Relaxed structures: Fm-3m Ir(111) on P63/mmc Ta2GaC(0001)

4 cells of Ir(111) on 3 of Ta2GaC(0001), with [1-10] along [1-100]; the film is strained by −1.1% and −1.1% in the plane and +0.7% along its normal. The learned potential PET-MAD placed the film on the substrate, for up to three pairs of terminations. DFT then relaxed up to 6 Å on each side of the interface, with the rest of the substrate held and the rest of the film rigid, and the same atoms of each slab alone.

The interface (C6Ga6Ir24Ta12), relaxed in r2SCAN+rVV10:
48
Lattice="0 5.3634 0 -4.6449 -2.6817 0 0 0 38.4" pbc="T T F"
Ga -4.643 -0.894 6.788
Ga -3.094 1.788 6.788
Ga -1.546 4.469 6.788
Ta -3.095 -1.783 8.914
Ta -4.644 0.899 8.914
Ta -1.547 0.899 8.914
C -4.643 -2.678 10.15
C -3.095 0.003 10.15
C -1.546 2.685 10.15
Ta -1.548 -0.89 11.407
Ta -3.097 1.792 11.407
Ta 0 1.792 11.407
Ga -3.097 -1.788 13.56
Ga -1.548 0.894 13.56
Ga 0 3.576 13.56
Ta -4.605 -0.887 15.72
Ta -1.524 -0.868 15.722
Ta -3.084 1.793 15.72
C -1.519 2.699 16.892
C -4.617 -2.663 17.004
C -3.062 0.013 17.017
Ta -1.51 0.978 18.219
Ta -3.012 3.552 18.229
Ta -0.011 3.567 18.22
Ir -1.463 2.747 20.449
Ir -3.85 -1.22 20.517
Ir -1.48 -0.007 20.527
Ir -3.716 1.458 20.472
Ir -3.009 0.09 22.756
Ir -0.715 1.408 22.766
Ir -2.999 2.807 22.768
Ir -0.648 4.091 22.768
Ir -4.549 -2.598 24.973
Ir -2.226 -1.25 24.979
Ir -4.553 0.079 24.981
Ir -2.234 1.428 24.98
Ir -3.773 -1.249 27.208
Ir -1.451 0.091 27.208
Ir -3.773 1.432 27.208
Ir -1.451 2.773 27.208
Ir -2.997 0.089 29.419
Ir -0.674 1.43 29.419
Ir -2.997 2.771 29.419
Ir -0.674 4.112 29.419
Ir -4.543 -2.593 31.599
Ir -2.221 -1.252 31.599
Ir -4.543 0.089 31.599
Ir -2.221 1.429 31.599

The strained slab of Fm-3m Ir(111) alone (Ir24), relaxed in r2SCAN+rVV10:
24
Lattice="0 5.3634 0 -4.6449 -2.6817 0 0 0 25.6" pbc="T T F"
Ir -3.542 -1.13 7.289
Ir -1.22 0.211 7.289
Ir -3.542 1.552 7.289
Ir -1.22 2.893 7.289
Ir -2.759 0.23 9.47
Ir -0.436 1.571 9.47
Ir -2.759 2.911 9.47
Ir -0.436 4.252 9.47
Ir -4.304 -2.446 11.685
Ir -1.981 -1.105 11.685
Ir -4.304 0.236 11.685
Ir -1.981 1.577 11.685
Ir -3.536 -1.113 13.921
Ir -1.214 0.228 13.921
Ir -3.536 1.569 13.921
Ir -1.214 2.91 13.921
Ir -2.759 0.226 16.132
Ir -0.437 1.567 16.132
Ir -2.759 2.908 16.132
Ir -0.437 4.248 16.132
Ir -4.306 -2.456 18.312
Ir -1.984 -1.115 18.312
Ir -4.306 0.225 18.312
Ir -1.984 1.566 18.312
